Relaxed structures from a DFT study of the reaction GaCH3* → Ga* + CH3* (decomposition of an adsorbed fragment; the group's CH3 moves to a surface Ge atom that is two bonds from its site) bridging the two atoms of one dimer (Ge and Ge) on otherwise clean Si(001)-2×1, with its top layer of Ge

They can include metastable forms and reference structures, such as a clean host or a free molecule. Learned potentials proposed many of the starting structures, and made any amorphous part.

A slab (CGaGe16H35Si96), relaxed in r2SCAN+rVV10 with the first 64 atoms held:
149
Lattice="15.3748 0 0 0 15.3748 0 0 0 25" pbc="T T F"
H 1.922 0.789 6
H 5.766 0.789 6
H 9.609 0.789 6
H 13.453 0.789 6
H 1.922 3.055 6
H 5.766 3.055 6
H 9.609 3.055 6
H 13.453 3.055 6
H 1.922 4.633 6
H 5.766 4.633 6
H 9.609 4.633 6
H 13.453 4.633 6
H 1.922 6.899 6
H 5.766 6.899 6
H 9.609 6.899 6
H 13.453 6.899 6
H 1.922 8.476 6
H 5.766 8.476 6
H 9.609 8.476 6
H 13.453 8.476 6
H 1.922 10.742 6
H 5.766 10.742 6
H 9.609 10.742 6
H 13.453 10.742 6
H 1.922 12.32 6
H 5.766 12.32 6
H 9.609 12.32 6
H 13.453 12.32 6
H 1.922 14.586 6
H 5.766 14.586 6
H 9.609 14.586 6
H 13.453 14.586 6
Si 1.922 1.922 6.968
Si 5.766 1.922 6.968
Si 9.609 1.922 6.968
Si 13.453 1.922 6.968
Si 1.922 5.766 6.968
Si 5.766 5.766 6.968
Si 9.609 5.766 6.968
Si 13.453 5.766 6.968
Si 1.922 9.609 6.968
Si 5.766 9.609 6.968
Si 9.609 9.609 6.968
Si 13.453 9.609 6.968
Si 1.922 13.453 6.968
Si 5.766 13.453 6.968
Si 9.609 13.453 6.968
Si 13.453 13.453 6.968
Si 0 1.922 8.327
Si 3.844 1.922 8.327
Si 7.687 1.922 8.327
Si 11.531 1.922 8.327
Si 0 5.766 8.327
Si 3.844 5.766 8.327
Si 7.687 5.766 8.327
Si 11.531 5.766 8.327
Si 0 9.609 8.327
Si 3.844 9.609 8.327
Si 7.687 9.609 8.327
Si 11.531 9.609 8.327
Si 0 13.453 8.327
Si 3.844 13.453 8.327
Si 7.687 13.453 8.327
Si 11.531 13.453 8.327
Si 3.866 0 9.685
Si 11.548 0.001 9.681
Si 15.328 0 9.684
Si 3.898 3.844 9.686
Si 7.68 3.844 9.688
Si 11.577 3.845 9.691
Si 15.358 3.845 9.69
Si 3.858 7.687 9.684
Si 7.633 7.683 9.68
Si 11.542 7.685 9.68
Si 15.329 7.684 9.678
Si 3.894 11.532 9.685
Si 7.659 11.537 9.674
Si 11.566 11.53 9.684
Si 15.363 11.534 9.68
Si 7.647 15.373 9.69
Si 1.905 0.001 10.962
Si 1.947 3.845 10.965
Si 9.633 3.851 10.984
Si 1.899 7.686 10.963
Si 9.584 7.672 10.954
Si 1.943 11.532 10.964
Si 9.607 11.532 10.954
Si 9.603 15.368 10.974
Si 5.75 -0.001 11.124
Si 13.43 0.006 11.117
Si 5.795 3.846 11.122
Si 13.471 3.849 11.131
Si 5.74 7.687 11.12
Si 13.434 7.673 11.103
Si 5.786 11.535 11.123
Si 13.473 11.536 11.103
Si 9.501 9.599 12.249
Si 1.924 1.922 12.299
Si 9.608 1.918 12.309
Si 1.925 5.767 12.304
Si 9.627 5.775 12.324
Si 1.914 9.609 12.299
Si 9.591 13.44 12.3
Si 1.93 13.455 12.298
Si 5.773 1.924 12.518
Si 13.451 1.922 12.524
Si 5.781 5.769 12.517
Si 13.445 5.773 12.534
Si 5.768 9.608 12.514
Si 13.478 9.605 12.471
Si 5.789 13.457 12.525
Si 13.477 13.452 12.507
Si 11.406 9.63 13.588
Si 0.077 1.793 13.794
Si 7.764 1.805 13.806
Si 3.774 2.052 13.79
Si 11.456 2.066 13.806
Si 3.78 5.638 13.791
Si 11.45 5.666 13.824
Si 0.074 5.896 13.794
Si 7.774 5.919 13.804
Si 0.068 9.476 13.797
Si 7.753 9.501 13.799
Si 3.768 9.738 13.784
Si 3.782 13.325 13.788
Si 11.473 13.426 13.776
Si 7.796 13.536 13.798
Si 0.086 13.586 13.795
Ge 2.916 0 14.6
Ge 10.535 0.055 14.648
Ge 0.937 3.845 14.603
Ge 8.632 3.863 14.606
Ge 2.918 7.688 14.607
Ge 0.934 11.529 14.6
Ge 10.679 7.696 14.837
Ge 8.233 11.51 14.992
Ge 10.772 11.489 14.992
Ge 0.534 0.004 15.41
Ge 3.319 3.845 15.402
Ge 11.01 3.857 15.412
Ge 0.527 7.684 15.409
Ge 8.149 7.718 15.43
Ge 3.315 11.53 15.397
Ge 8.161 15.363 15.406
Ga 11.428 9.524 16.417
C 7.604 11.524 16.855
H 6.523 11.674 16.856
H 7.831 10.571 17.332
H 8.078 12.335 17.405

A slab (CGaGe16H35Si96), relaxed in r2SCAN+rVV10 with the first 64 atoms held:
149
Lattice="15.3748 0 0 0 15.3748 0 0 0 25" pbc="T T F"
H 1.922 0.789 6
H 5.766 0.789 6
H 9.609 0.789 6
H 13.453 0.789 6
H 1.922 3.055 6
H 5.766 3.055 6
H 9.609 3.055 6
H 13.453 3.055 6
H 1.922 4.633 6
H 5.766 4.633 6
H 9.609 4.633 6
H 13.453 4.633 6
H 1.922 6.899 6
H 5.766 6.899 6
H 9.609 6.899 6
H 13.453 6.899 6
H 1.922 8.476 6
H 5.766 8.476 6
H 9.609 8.476 6
H 13.453 8.476 6
H 1.922 10.742 6
H 5.766 10.742 6
H 9.609 10.742 6
H 13.453 10.742 6
H 1.922 12.32 6
H 5.766 12.32 6
H 9.609 12.32 6
H 13.453 12.32 6
H 1.922 14.586 6
H 5.766 14.586 6
H 9.609 14.586 6
H 13.453 14.586 6
Si 1.922 1.922 6.968
Si 5.766 1.922 6.968
Si 9.609 1.922 6.968
Si 13.453 1.922 6.968
Si 1.922 5.766 6.968
Si 5.766 5.766 6.968
Si 9.609 5.766 6.968
Si 13.453 5.766 6.968
Si 1.922 9.609 6.968
Si 5.766 9.609 6.968
Si 9.609 9.609 6.968
Si 13.453 9.609 6.968
Si 1.922 13.453 6.968
Si 5.766 13.453 6.968
Si 9.609 13.453 6.968
Si 13.453 13.453 6.968
Si 0 1.922 8.327
Si 3.844 1.922 8.327
Si 7.687 1.922 8.327
Si 11.531 1.922 8.327
Si 0 5.766 8.327
Si 3.844 5.766 8.327
Si 7.687 5.766 8.327
Si 11.531 5.766 8.327
Si 0 9.609 8.327
Si 3.844 9.609 8.327
Si 7.687 9.609 8.327
Si 11.531 9.609 8.327
Si 0 13.453 8.327
Si 3.844 13.453 8.327
Si 7.687 13.453 8.327
Si 11.531 13.453 8.327
Si 3.865 -0.001 9.691
Si 7.646 -0.001 9.694
Si 11.541 0.003 9.688
Si 3.89 3.842 9.682
Si 7.676 3.845 9.684
Si 11.577 3.845 9.688
Si 15.353 3.845 9.689
Si 3.86 7.685 9.681
Si 7.647 7.685 9.68
Si 11.556 7.687 9.674
Si 15.333 7.683 9.677
Si 3.886 11.534 9.683
Si 7.662 11.536 9.678
Si 11.573 11.531 9.684
Si 15.358 11.533 9.683
Si 15.324 15.373 9.687
Si 1.942 3.839 10.964
Si 9.626 3.854 10.975
Si 1.905 7.681 10.96
Si 9.602 7.693 10.951
Si 1.939 11.529 10.966
Si 9.614 11.56 10.956
Si 1.901 15.369 10.966
Si 9.594 15.372 10.987
Si 5.788 3.832 11.112
Si 13.469 3.847 11.132
Si 5.75 7.687 11.108
Si 13.443 7.673 11.105
Si 5.779 11.546 11.115
Si 13.472 11.535 11.113
Si 5.751 15.366 11.135
Si 13.426 15.371 11.122
Si 1.924 1.918 12.3
Si 9.617 1.932 12.316
Si 1.926 5.762 12.3
Si 9.693 5.789 12.303
Si 1.909 9.601 12.294
Si 9.596 9.623 12.254
Si 1.922 13.448 12.309
Si 9.598 13.455 12.326
Si 5.772 1.922 12.526
Si 13.452 1.917 12.519
Si 5.746 5.761 12.495
Si 13.444 5.768 12.532
Si 5.729 9.61 12.49
Si 13.442 9.601 12.478
Si 5.79 13.449 12.545
Si 13.448 13.449 12.521
Si 7.766 5.748 13.744
Si 11.418 9.619 13.696
Si 7.74 9.692 13.73
Si 0.075 1.792 13.793
Si 7.765 1.777 13.818
Si 3.771 2.045 13.795
Si 11.464 2.036 13.808
Si 3.769 5.631 13.799
Si 11.467 5.742 13.849
Si 0.074 5.894 13.787
Si 0.051 9.479 13.776
Si 3.751 9.74 13.789
Si 3.775 13.316 13.798
Si 11.461 13.323 13.813
Si 7.8 13.517 13.819
Si 0.067 13.582 13.795
Ge 0.934 3.845 14.603
Ge 8.743 3.774 14.636
Ge 2.902 7.685 14.6
Ge 8.73 7.732 14.615
Ge 0.901 11.525 14.614
Ge 2.91 15.366 14.606
Ge 10.575 15.368 14.633
Ge 8.389 11.558 15.07
Ge 11.116 7.711 15.263
Ge 10.911 11.469 15.265
Ge 0.525 0 15.407
Ge 3.316 3.836 15.41
Ge 11.107 3.867 15.403
Ge 0.508 7.696 15.393
Ge 3.293 11.525 15.409
Ge 8.193 15.35 15.398
Ga 12.738 9.767 16.127
H 6.479 11.473 16.761
C 7.566 11.473 16.856
H 7.888 10.566 17.367
H 7.875 12.343 17.434
